Relaxed structures from a DFT study of these cases:
- an O vacancy with 2 N in place of 2 O beside it near the interface of amorphous Al2O3 on amorphous InGaZnO4
- an O vacancy near the interface of amorphous Al2O3 on amorphous InGaZnO4

They can include metastable forms and reference structures, such as a clean host or a free molecule. Learned potentials proposed many of the starting structures, and made any amorphous part.

A periodic cell (Al52Ga20In20N2O155Zn20, charge +3, net moment 1 μB), relaxed in r2SCAN:
269
Lattice="11 0 0 0 11 0 0 0 25.6374" pbc="T T T"
Ga 8.254 3.743 0.103
O 7.585 9.465 0.211
O 0.279 9.893 0.219
In 2.59 3.962 0.49
O 5.682 7.171 0.578
Zn 6.837 0.144 0.748
Zn 3.516 0.543 0.678
Ga 5.686 5.302 1.078
In 3.589 7.532 1.081
O 1.411 7.718 1.124
In 9.421 9.085 1.054
O 5.833 3.232 1.157
O 8.977 5.219 1.157
In 0.005 6.14 1.213
O 3.838 5.397 1.314
O 3.021 2.2 1.642
Zn 0.085 2.875 1.616
O 9.128 3.017 1.62
O 3.329 9.82 1.599
O 0.262 0.96 1.688
Zn 1.456 9.631 1.835
O 0.94 4.472 2.198
O 5.754 0.291 2.375
O 9.638 7.507 2.52
O 8.753 10.597 2.452
Ga 5.813 2.13 2.567
O 6.394 5.579 2.851
Zn 8.418 5.848 3.037
Ga 10.332 0.272 3.107
O 4.303 7.714 3.089
Ga 2.857 2.039 3.457
O 0.378 9.716 3.482
In 4.243 9.893 3.509
Zn 8.882 2.902 3.581
O 7.22 2.054 3.745
O 1.038 6.716 3.682
O 4.616 2.693 3.884
Zn 4.996 4.715 3.981
Ga 1.339 4.88 3.993
Ga 10.716 7.967 3.98
O 2.876 0.373 4.178
In 7.357 10.918 4.15
O 9.366 4.587 4.283
Zn 2.861 7.13 4.254
In 6.013 7.344 4.322
O 1.637 3.021 4.37
O 10.104 1.479 4.473
O 5.993 9.408 4.501
O 3.21 5.207 4.57
O 7.921 6.909 4.994
Zn 1.563 10.192 5.047
O 2.926 8.837 5.128
Ga 5.704 2.447 5.521
O 6.2 4.237 5.512
O 8.762 10.075 5.482
Zn 0.142 2.951 5.666
O 10.636 8.128 5.777
O 6.612 0.939 5.946
O 0.851 4.928 5.917
In 8.278 5.004 5.992
O 5.058 6.835 6.153
In 2.795 4.088 6.4
In 9.741 0.569 6.499
O 4.137 2.363 6.58
In 8.646 8.258 6.602
O 0.78 10.756 6.731
Zn 0.27 6.547 6.759
In 3.849 8.305 6.931
O 9.708 2.666 7.01
Zn 2.751 0.941 7.069
O 1.501 2.536 7.169
O 4.154 10.412 7.313
Zn 5.646 5.418 7.401
O 9.375 6.334 7.403
O 1.709 7.69 7.636
In 6.339 10.857 7.681
O 7.407 4.457 7.817
O 7.029 8.85 7.825
Ga 0.768 9.3 7.905
O 3.999 4.531 8.056
O 8.425 0.439 8.169
In 8.085 2.581 8.51
Ga 4.402 2.73 8.54
O 6.066 1.891 8.639
O 10.099 9.077 8.706
In 0.248 3.108 8.753
Zn 8.501 5.571 9.043
O 4.169 8.315 9.028
O 3.317 1.207 9.084
Ga 3.834 10.218 9.217
O 5.947 6.114 9.32
O 1.924 9.822 9.308
O 10.891 1.222 9.589
O 9.461 3.879 9.621
Zn 2.262 7.622 9.595
In 6.283 8.156 9.655
O 5.629 10.41 9.89
Zn 1.617 0.606 10.002
O 1.689 3.922 10.008
In 9.344 10.961 10.039
Ga 9.978 7.943 10.232
O 8.322 7.069 10.308
O 4.566 3.417 10.392
Ga 4.706 5.28 10.36
O 0.515 7.005 10.473
Zn 6.096 1.405 10.567
O 8.056 1.584 10.586
O 3.198 6.387 10.801
Ga 2.892 3.02 11.157
O 9.678 9.409 11.392
O 2.252 1.378 11.641
In 9.283 2.92 11.61
In 1.223 5.343 11.603
O 3.328 9.317 11.599
O 5.861 8.434 11.919
Zn 7.543 6.235 12.011
Ga 4.208 7.461 12.005
O 5.409 5.892 12.099
Zn 5.011 10.305 12.055
O 5.244 1.192 12.244
O 0.018 3.692 12.299
O 8.102 4.46 12.419
O 10.186 1.062 12.621
O 2.821 4.188 12.561
Ga 0.994 1.299 12.927
Ga 2.135 9.139 12.986
Ga 9.694 9.053 13.226
O 8.263 7.793 13.314
Zn 4.412 4.691 13.412
O 0.463 8.338 13.422
O 3.226 7.662 13.558
O 0.652 5.649 13.678
Ga 6.611 8.448 13.728
Ga 5.973 1.814 13.781
O 1.627 10.724 13.81
O 7.795 2.058 13.964
O 5.878 3.656 14.048
O 6.039 10.162 14.005
Al 0.116 4.019 14.082
Al 7.726 3.953 14.07
O 0.878 2.394 14.373
In 9.576 1.245 14.681
Al 0.656 7.047 14.667
O 9.467 3.744 14.827
N 9.506 10.079 14.866
O 7.439 5.534 14.998
O 5.719 7.644 15.24
O 4.12 5.733 15.257
Al 3.696 7.59 15.349
O 3.501 9.539 15.274
O 5.085 1.296 15.372
Al 5.012 10.518 15.378
Al 1.989 10.462 15.54
O 2.022 6.882 15.74
O 10.243 7.218 15.69
O 3.06 3.413 15.807
Al 5.805 5.677 15.8
O 0.685 4.27 16.035
Al 2.478 5.099 16.04
Al 8.636 6.482 15.989
Al 1.442 2.516 16.102
O 2.253 0.963 16.329
O 0.669 9.563 16.319
Al 4.56 2.718 16.414
O 8.201 8.227 16.376
Al 9.921 8.913 16.356
O 10.564 1.883 16.545
Al 9.872 3.603 16.654
O 5.713 4.073 16.74
Al 6.539 8.226 16.93
O 5.598 9.788 16.868
O 8.917 5.112 17.127
O 8.016 2.752 17.181
O 6.647 6.35 17.333
O 3.991 7.679 17.321
Al 7.263 4.343 17.557
O 2.543 5.226 17.824
O 2.855 10.184 17.851
O 4.244 1.954 17.975
Al 4.29 9.285 17.973
O 1.561 2.588 18.062
Al 1.145 9.581 18.058
Al 2.646 1.026 18.19
Al 7.854 1.387 18.181
O 10.172 9.087 18.343
Al 2.778 6.869 18.362
O 10.285 3.493 18.487
Al 10.914 1.794 18.607
Al 1.203 4.307 18.641
O 1.388 7.927 18.556
N 6.409 0.433 18.675
O 6.708 8.438 18.72
O 0.869 0.194 18.789
O 9.34 0.806 18.796
O 0.125 5.709 18.844
Al 7.213 6.743 19.117
Al 9.459 5.021 19.21
Al 10.719 7.391 19.215
O 7.485 4.717 19.283
O 8.96 6.824 19.266
Al 5.03 1.486 19.534
Al 9.502 10.227 19.601
O 4.586 9.295 19.745
Al 6.395 9.865 19.867
O 3.353 0.81 19.983
O 3.488 6.726 19.985
O 1.891 4.237 20.34
O 0.46 1.906 20.423
O 5.99 2.827 20.401
O 5.984 6.37 20.35
O 8.044 10.058 20.491
Al 0.966 0.19 20.693
Al 6.159 4.626 20.776
Al 4.884 7.708 20.834
O 1.978 9.688 20.778
O 5.75 0.39 20.93
O 9.766 4.682 20.934
O 0.097 7.449 20.944
Al 3.652 10.29 21.018
O 10.454 10.325 21.033
Al 2.961 5.451 21.079
Al 1.289 2.994 21.473
O 6.24 8.761 21.52
O 4.388 4.536 21.635
Al 1.621 8.138 21.749
Al 6.612 1.754 21.762
Al 0.054 5.77 21.797
O 3.608 8.372 21.995
O 1.835 6.295 22.143
O 8.267 2.311 22.247
Al 7.654 9.582 22.153
O 7.188 4.821 22.284
Al 8.884 4.173 22.41
O 1.021 0.417 22.502
O 2.679 2.444 22.494
O 0.454 3.994 22.628
O 3.892 10.942 22.743
Al 10.631 10.194 22.84
Al 4.137 3.334 22.91
O 9.801 5.974 23.046
O 9.105 9.046 22.99
O 7.146 0.095 23.119
O 5.601 2.332 23.121
Al 2.47 0.846 23.298
O 0.767 8.811 23.262
O 5.051 6.531 23.403
Al 4.151 7.981 23.623
Al 6.566 5.782 23.652
Al 5.388 10.88 23.72
Al 8.485 1.368 23.774
Al 9.3 7.447 23.776
O 9.974 0.455 24.133
O 9.307 3.676 24.175
O 7.592 7.154 24.186
O 5.386 9.17 24.235
Al 0.087 3.938 24.323
O 4.063 3.468 24.67
O 2.846 8.056 24.761
O 2.128 0.528 24.953
Al 5.693 2.633 25.035
Al 1.056 8.374 25.009
O 6.65 4.632 25.053
O 5.202 0.809 25.242
O 7.522 1.96 25.18
O 0.997 5.131 25.233
Al 6.567 8.225 25.171
O 0.533 2.549 25.306
O 10.265 7.622 25.262
Al 0.4 0.725 25.457

A periodic cell (Al52Ga20In20N2O155Zn20, charge +3, net moment 1 μB), relaxed in r2SCAN:
269
Lattice="11 0 0 0 11 0 0 0 25.6374" pbc="T T T"
Ga 8.225 3.766 0.092
O 0.286 9.898 0.213
O 7.57 9.445 0.254
O 5.576 7.125 0.393
In 2.581 3.927 0.458
Zn 3.549 0.53 0.68
Zn 6.845 0.144 0.76
Ga 5.664 5.292 1.044
O 5.877 3.25 1.146
O 8.944 5.237 1.129
In 3.55 7.502 1.096
O 1.393 7.724 1.129
In 9.431 9.096 1.057
In 10.994 6.134 1.228
O 3.817 5.363 1.31
O 3.055 2.2 1.628
Zn 0.08 2.872 1.622
O 9.133 3.033 1.593
O 3.346 9.795 1.573
O 0.277 0.964 1.683
Zn 1.471 9.656 1.825
O 0.931 4.464 2.204
O 5.743 0.31 2.368
O 8.754 10.623 2.423
O 9.646 7.507 2.507
Ga 5.826 2.149 2.569
O 6.374 5.609 2.803
Zn 8.393 5.875 3.018
Ga 10.332 0.278 3.101
O 4.318 7.699 3.075
Ga 2.86 2.046 3.44
O 0.384 9.726 3.46
In 4.25 9.892 3.484
Zn 8.898 2.92 3.558
O 7.252 2.054 3.713
O 1.065 6.712 3.659
O 4.616 2.7 3.881
Zn 4.99 4.731 3.946
Ga 10.745 7.968 3.946
Ga 1.358 4.876 3.989
O 2.872 0.365 4.11
In 7.348 10.939 4.139
O 9.355 4.612 4.249
Zn 2.877 7.129 4.268
O 10.13 1.508 4.45
O 1.652 3.018 4.376
In 5.998 7.356 4.356
O 5.994 9.42 4.485
O 3.216 5.205 4.585
O 7.918 6.923 4.954
Zn 1.583 10.212 5.024
O 2.942 8.851 5.101
O 8.799 10.108 5.417
O 6.166 4.25 5.491
Ga 5.636 2.471 5.55
Zn 0.159 2.971 5.677
O 10.658 8.134 5.731
O 6.534 0.948 5.917
O 0.858 4.933 5.904
In 8.262 5.025 5.95
O 5.018 6.829 6.165
In 2.794 4.106 6.436
In 9.761 0.593 6.454
O 4.102 2.379 6.642
In 8.684 8.294 6.567
Zn 0.264 6.555 6.731
O 0.812 10.782 6.714
In 3.827 8.334 6.933
O 9.703 2.679 6.996
Zn 2.704 0.93 7.169
O 1.493 2.571 7.21
O 9.373 6.33 7.345
Zn 5.615 5.41 7.413
O 4.075 10.412 7.385
O 1.711 7.691 7.596
In 6.243 10.854 7.641
O 6.985 8.842 7.677
O 7.387 4.476 7.766
Ga 0.787 9.307 7.867
O 8.354 0.471 8.062
O 3.965 4.532 8.148
In 8.037 2.603 8.454
O 10.046 9.035 8.479
Ga 4.34 2.698 8.64
O 6.034 1.927 8.683
In 0.21 3.116 8.774
Zn 8.479 5.602 8.983
O 4.149 8.275 9.015
O 3.278 1.159 9.165
O 5.914 6.049 9.346
O 1.872 9.757 9.36
Ga 3.831 10.149 9.387
O 10.9 1.192 9.496
In 6.286 8.131 9.51
O 9.4 3.916 9.58
Zn 2.217 7.589 9.569
O 5.716 10.388 9.772
In 9.311 10.968 9.838
Zn 1.573 0.55 10.063
O 1.59 3.952 10.077
Ga 9.964 7.935 10.062
O 8.304 7.125 10.193
Ga 4.545 5.252 10.279
O 0.443 6.935 10.35
Zn 6.13 1.258 10.547
O 4.417 3.386 10.473
O 8.116 1.598 10.562
O 3.12 6.429 10.838
O 9.957 9.491 11.096
Ga 2.746 3.043 11.254
In 9.069 3.152 11.575
In 1.117 5.389 11.633
O 3.585 9.417 11.551
O 2.128 1.379 11.698
O 6.063 8.208 11.651
Zn 7.181 6.368 11.822
Ga 4.344 7.439 11.963
O 5.261 5.757 12.057
Zn 5.509 10.017 12.247
O 5.463 0.958 12.285
O 10.876 3.631 12.339
O 8.087 4.777 12.416
O 2.675 4.204 12.675
Ga 10.232 9.537 12.919
Ga 2.47 9.233 13.021
O 10.473 0.369 13.191
Ga 1.186 1.143 13.206
O 0.741 8.51 13.411
Zn 4.353 4.671 13.471
O 7.969 2.192 13.633
O 3.535 7.814 13.583
O 8.778 8.761 13.598
Ga 6.107 1.856 13.721
O 0.452 5.768 13.664
O 5.941 3.675 13.992
Al 7.752 4.117 14.031
O 2.115 10.749 14.004
Al 0.112 4.062 14.085
O 6.183 10.153 14.229
O 0.889 2.436 14.414
Al 0.617 7.182 14.684
Ga 7.798 9.578 14.837
In 9.546 1.373 14.865
O 9.481 3.757 14.865
O 7.476 5.641 15.001
O 4.163 5.715 15.278
O 5.207 1.387 15.361
Al 3.833 7.603 15.39
Al 5.086 10.632 15.49
O 2.077 6.94 15.644
O 5.656 7.644 15.579
O 3.696 9.537 15.561
O 10.231 7.394 15.799
Al 2.145 10.434 15.789
O 3.098 3.462 15.859
Al 5.859 5.751 15.875
O 0.729 4.341 16.026
N 8.766 10.735 16.034
Al 2.515 5.17 16.072
Al 8.648 6.508 16.078
Al 1.494 2.569 16.155
O 2.339 1.036 16.386
Al 4.613 2.76 16.427
O 8.1 8.272 16.367
O 0.631 9.673 16.38
O 10.704 1.968 16.624
Al 9.863 9.126 16.557
Al 9.973 3.655 16.682
O 5.791 4.08 16.739
O 8.048 2.558 17.067
O 8.94 5.064 17.133
Al 6.467 8.085 17.083
O 5.668 10.098 17.18
O 6.77 6.293 17.412
Al 8.052 0.819 17.469
O 4.015 7.695 17.497
Al 7.353 4.119 17.581
O 2.776 10.209 17.846
O 2.561 5.285 17.865
O 4.325 1.937 17.97
O 1.614 2.634 18.139
Al 4.206 9.318 18.068
Al 2.667 1.094 18.248
Al 1.096 9.592 18.157
N 6.43 0.018 18.265
O 10.186 9.086 18.443
O 10.303 3.511 18.521
Al 2.825 6.882 18.524
Al 10.86 1.803 18.625
O 1.405 7.929 18.617
Al 1.255 4.326 18.706
O 0.842 0.231 18.841
O 9.277 0.784 18.763
O 6.695 8.338 18.797
O 0.156 5.703 18.902
Al 7.243 6.648 19.16
O 7.543 4.628 19.298
Al 9.486 4.991 19.252
O 8.985 6.787 19.275
Al 10.729 7.375 19.264
Al 5.125 1.402 19.472
Al 9.48 10.281 19.643
O 4.581 9.324 19.784
Al 6.4 9.781 19.874
O 3.431 0.775 19.968
O 3.527 6.704 20.145
O 5.972 2.801 20.369
O 1.915 4.244 20.403
O 6.031 6.295 20.394
O 0.428 1.93 20.465
O 8.058 9.904 20.481
Al 0.911 0.217 20.729
O 1.898 9.692 20.745
O 5.965 0.399 20.751
Al 6.187 4.555 20.759
O 9.788 4.687 20.978
O 0.085 7.444 20.996
Al 3.591 10.211 21.018
Al 4.96 7.541 21.146
O 10.393 10.394 21.099
Al 2.97 5.424 21.198
Al 1.281 2.998 21.506
O 6.226 8.771 21.585
Al 6.684 1.738 21.688
O 4.41 4.492 21.694
Al 0.056 5.771 21.85
Al 1.605 8.144 21.778
O 3.539 8.478 22.026
O 8.297 2.328 22.238
O 1.828 6.306 22.216
Al 7.675 9.57 22.162
O 7.183 4.79 22.292
Al 8.884 4.172 22.429
O 1.032 0.396 22.532
O 2.668 2.415 22.499
O 0.477 4.01 22.666
O 3.935 10.975 22.69
Al 4.164 3.233 22.885
Al 10.621 10.2 22.883
O 5.081 6.72 23.026
O 9.11 9.046 23.038
O 7.191 0.1 23.096
O 5.614 2.208 23.083
O 9.782 5.958 23.09
Al 2.493 0.819 23.297
O 0.763 8.819 23.285
Al 6.511 5.824 23.575
Al 4.13 8.095 23.638
Al 5.427 10.967 23.684
Al 8.509 1.401 23.77
Al 9.277 7.439 23.799
O 9.986 0.48 24.159
O 9.314 3.645 24.188
O 7.544 7.174 24.152
O 5.377 9.242 24.248
Al 0.086 3.944 24.348
O 4.091 3.442 24.639
O 2.836 8.021 24.769
O 2.158 0.512 24.956
Al 5.711 2.628 25.03
O 6.596 4.66 24.986
Al 1.042 8.364 25.018
O 7.52 1.983 25.163
O 0.992 5.145 25.248
Al 6.55 8.261 25.155
O 5.224 0.82 25.252
O 0.591 2.561 25.314
O 10.248 7.621 25.276
Al 0.426 0.73 25.458

A periodic cell (Al52Ga20In20N2O155Zn20, charge +4), relaxed in r2SCAN:
269
Lattice="11 0 0 0 11 0 0 0 25.6374" pbc="T T T"
O 0.291 9.94 0.209
Ga 8.273 3.76 0.347
O 7.58 9.508 0.251
O 5.552 7.164 0.373
In 2.581 3.943 0.501
Zn 3.615 0.54 0.684
Zn 7.01 0.288 0.76
Ga 5.683 5.33 1.041
O 8.919 5.361 1.058
In 3.527 7.514 1.109
O 1.375 7.743 1.141
In 9.427 9.124 1.068
O 5.989 3.275 1.176
In 10.93 6.154 1.189
O 3.837 5.377 1.345
O 3.164 2.217 1.639
O 9.118 2.673 1.601
Zn 0.014 2.906 1.647
O 3.343 9.824 1.596
O 0.451 0.984 1.725
Zn 1.464 9.696 1.836
O 0.933 4.497 2.181
O 5.809 0.34 2.371
O 8.756 10.682 2.409
O 9.637 7.57 2.528
Ga 5.785 2.175 2.585
O 6.369 5.663 2.808
Zn 8.405 5.883 2.917
Ga 10.341 0.357 3.045
O 4.297 7.728 3.089
Ga 2.847 2.06 3.431
Zn 8.844 2.935 3.492
O 0.366 9.776 3.469
In 4.244 9.922 3.499
O 1.028 6.748 3.714
O 7.152 2.152 3.837
O 4.585 2.755 3.896
Zn 4.96 4.774 3.912
Ga 1.341 4.91 3.973
Ga 10.721 8.029 3.966
In 7.324 10.981 4.128
O 2.9 0.412 4.184
O 9.333 4.626 4.208
O 1.643 3.051 4.349
Zn 2.842 7.176 4.266
In 5.995 7.386 4.343
O 10.109 1.53 4.444
O 5.975 9.453 4.511
O 3.201 5.255 4.592
O 7.911 6.987 4.966
Zn 1.558 10.254 5.017
O 2.917 8.887 5.122
O 8.748 10.108 5.405
Ga 5.704 2.515 5.499
O 6.131 4.333 5.502
Zn 0.143 2.982 5.627
O 10.666 8.214 5.771
O 0.851 4.933 5.91
In 8.237 5.076 5.885
O 6.555 0.981 5.965
O 5.051 6.881 6.196
In 9.734 0.596 6.397
In 2.807 4.128 6.405
O 4.153 2.447 6.649
In 8.65 8.318 6.559
Zn 0.273 6.577 6.681
O 0.776 10.81 6.719
In 3.815 8.353 6.931
O 9.75 2.657 7.006
Zn 2.745 0.961 7.096
O 1.528 2.567 7.164
O 9.383 6.369 7.295
Zn 5.64 5.418 7.381
O 4.087 10.447 7.376
O 1.703 7.696 7.61
O 7.412 4.506 7.737
In 6.249 10.896 7.674
O 7.009 8.903 7.763
Ga 0.748 9.299 7.813
O 8.373 0.498 8.06
O 3.966 4.591 8.185
In 8.047 2.622 8.401
Ga 4.331 2.712 8.623
O 10.04 9.072 8.55
O 6.042 1.976 8.699
In 0.248 3.096 8.71
Zn 8.566 5.615 8.902
O 4.141 8.316 9.02
O 3.233 1.195 9.151
O 1.841 9.79 9.317
Ga 3.79 10.206 9.326
O 5.93 6.048 9.417
O 9.448 3.933 9.508
In 6.264 8.155 9.54
Zn 2.182 7.661 9.588
O 10.842 1.314 9.744
O 5.634 10.478 9.847
In 9.31 10.953 9.822
Zn 1.538 0.552 10.063
O 1.584 3.944 10.078
Ga 4.421 5.258 10.139
Ga 9.933 7.944 10.107
O 8.299 7.072 10.179
O 0.431 6.979 10.413
O 4.38 3.394 10.475
Zn 6.116 1.399 10.575
O 8.103 1.585 10.576
O 3.088 6.448 10.828
O 9.806 9.475 11.177
Ga 2.714 2.996 11.252
In 9.234 3.078 11.431
Zn 7.12 6.037 11.49
O 3.477 9.406 11.545
In 1.116 5.39 11.626
O 2.113 1.329 11.735
O 6.003 8.315 11.658
Ga 4.344 7.474 11.923
O 5.245 5.777 12.012
Zn 5.381 10.165 12.045
O 5.369 1.121 12.299
O 8.072 4.577 12.308
O 10.924 3.617 12.354
O 2.646 4.167 12.684
Ga 2.396 9.18 13.01
Ga 10.111 9.442 12.989
O 10.458 0.261 13.308
Ga 1.193 1.057 13.253
Zn 4.323 4.701 13.332
O 0.685 8.476 13.448
O 3.532 7.806 13.577
O 0.486 5.732 13.691
O 8.775 8.481 13.705
Ga 6.054 1.921 13.764
O 7.889 2.16 13.787
Al 7.9 4.046 13.974
O 5.942 3.811 14.134
Al 0.181 4.014 14.099
O 6.247 10.193 14.095
O 2.157 10.68 14.057
O 0.94 2.386 14.428
Ga 7.246 8.723 14.55
Al 0.647 7.141 14.712
In 9.474 1.263 14.883
O 9.539 3.715 14.851
O 7.55 5.546 14.981
O 5.125 1.346 15.312
O 4.269 5.701 15.291
Al 3.892 7.541 15.334
Al 5.121 10.601 15.335
O 5.758 7.852 15.364
Al 5.891 5.068 15.609
O 2.144 6.891 15.639
O 3.762 9.522 15.688
O 10.275 7.332 15.847
Al 2.145 10.395 15.842
O 3.127 3.424 15.918
O 0.763 4.293 16.046
Al 2.549 5.126 16.094
Al 8.733 6.409 16.056
Al 1.49 2.532 16.172
N 8.867 10.689 16.279
O 2.379 1.017 16.409
O 8.031 8.081 16.369
O 0.602 9.632 16.378
Al 4.513 2.538 16.523
O 10.686 1.896 16.624
Al 9.793 9.035 16.555
Al 9.925 3.574 16.702
O 5.797 3.735 16.803
Al 6.329 7.687 17.043
O 8.161 2.61 17.085
O 5.715 10.257 17.106
O 8.957 5.031 17.163
O 6.619 5.982 17.378
O 4.188 7.64 17.41
Al 8.238 0.91 17.511
Al 7.33 4.125 17.647
O 2.715 10.156 17.837
O 2.607 5.269 17.878
Al 4.209 9.339 17.884
N 6.713 10.746 17.887
O 4.341 1.707 18.079
O 1.624 2.598 18.15
Al 1.05 9.532 18.167
Al 2.584 1.001 18.295
O 10.331 3.483 18.532
Al 2.919 6.871 18.506
O 10.208 9.037 18.472
O 1.457 7.871 18.581
Al 10.875 1.797 18.724
Al 1.277 4.311 18.705
O 6.604 8.192 18.692
O 0.83 0.206 18.845
O 9.281 0.82 18.908
O 0.171 5.672 18.916
Al 7.234 6.543 19.173
O 8.972 6.745 19.232
Al 9.503 4.958 19.263
Al 10.733 7.336 19.257
O 7.561 4.568 19.359
O 4.56 9.484 19.597
Al 9.502 10.246 19.673
Al 4.849 1.567 19.764
Al 6.382 9.664 19.792
O 3.226 0.806 20.113
O 3.588 6.685 20.134
O 6.051 0.438 20.418
O 1.959 4.207 20.391
O 6.063 6.248 20.443
O 8.048 9.761 20.388
O 0.45 1.923 20.499
O 5.861 2.829 20.524
O 1.864 9.623 20.708
Al 0.953 0.204 20.753
Al 6.164 4.544 20.896
O 9.789 4.703 20.995
O 0.033 7.441 20.993
Al 3.564 10.111 20.999
O 10.389 10.428 21.126
Al 2.954 5.427 21.191
Al 4.984 7.422 21.256
Al 1.311 2.996 21.532
O 6.164 8.761 21.471
Al 6.739 1.626 21.744
O 4.386 4.549 21.774
Al 1.546 8.143 21.784
Al 0.035 5.779 21.867
O 3.548 8.462 22.001
Al 7.633 9.548 22.102
O 8.318 2.38 22.245
O 1.806 6.323 22.178
O 7.182 4.828 22.371
O 1.085 0.368 22.534
O 2.695 2.433 22.532
Al 8.88 4.239 22.458
O 3.972 10.966 22.629
O 0.498 4.03 22.669
O 7.027 0.082 22.842
Al 10.602 10.245 22.914
Al 4.177 3.264 22.954
O 5.091 6.751 23.047
O 9.07 9.085 23.027
O 5.616 2.22 23.093
O 9.753 5.951 23.12
Al 2.543 0.812 23.285
O 0.73 8.827 23.281
Al 6.514 5.853 23.667
Al 4.122 8.138 23.655
Al 5.429 10.994 23.693
Al 9.261 7.473 23.808
Al 8.792 1.795 23.879
O 10.06 0.581 24.167
O 9.362 3.571 24.221
O 7.529 7.234 24.158
O 5.38 9.267 24.234
Al 0.141 3.97 24.365
O 4.121 3.471 24.695
O 2.82 8.058 24.767
O 2.223 0.523 24.949
Al 5.768 2.664 25.041
O 6.597 4.677 25.024
Al 1.028 8.395 25.031
O 7.547 1.999 25.147
O 1.017 5.199 25.233
Al 6.549 8.322 25.183
O 5.265 0.848 25.258
O 0.672 2.604 25.344
O 10.25 7.677 25.26
Al 0.515 0.767 25.496
